Relaxed crystal structures

InCrBr3 (P21/c), relaxed in r2SCAN+rVV10:
{"group": "P2_1/c", "cell": {"a": 4.082, "b": 14.825, "c": 9.321, "beta": 94.26}, "sites": [["In", "4e", 0.2381, 0.1691, 0.462], ["Cr", "4e", 0.2392, 0.5508, 0.6585], ["Br", "4e", 0.2068, 0.1027, 0.032], ["Br", "4e", 0.2596, 0.7044, 0.7733], ["Br", "4e", 0.2942, 0.5067, 0.1711]]}

MnCrO3 (Cc), relaxed in r2SCAN+rVV10:
{"group": "Cc", "cell": {"a": 9.423, "b": 4.916, "c": 5.517, "beta": 130.15}, "sites": [["Mn", "4a", 0.352, 0.7493, 0.648], ["Cr", "4a", 0.16, 0.7483, 0.8536], ["O", "4a", 0.4117, 0.9097, 0.0772], ["O", "4a", 0.1032, 0.9086, 0.4585], ["O", "4a", 0.2555, 0.452, 0.7399]]}

AlCrO3 (R3c), relaxed in r2SCAN+rVV10:
{"group": "R3c", "cell": {"a": 4.877, "c": 13.195}, "sites": [["Al", "6a", 0, 0, 0.352], ["Cr", "6a", 0, 0, 0.1506], ["O", "18b", 0.3131, 0.0197, 0.2515]]}

GaCrO3 (R3c), relaxed in r2SCAN+rVV10:
{"group": "R3c", "cell": {"a": 4.986, "c": 13.427}, "sites": [["Ga", "6a", 0, 0, 0.355], ["Cr", "6a", 0, 0, 0.1494], ["O", "18b", 0.3034, 0.0002, 0.2471]]}

CoCrO3 (R3c), relaxed in r2SCAN+U:
{"group": "R3c", "cell": {"a": 4.883, "c": 13.281}, "sites": [["Co", "6a", 0, 0, 0.348], ["Cr", "6a", 0, 0, 0.152], ["O", "18b", 0.3082, 0.0104, 0.252]]}

NiCrO3 (R3c), relaxed in r2SCAN+rVV10:
{"group": "R3c", "cell": {"a": 4.896, "c": 13.359}, "sites": [["Ni", "6a", 0, 0, 0.35], ["Cr", "6a", 0, 0, 0.1538], ["O", "18b", 0.3045, -0.004, 0.2523]]}
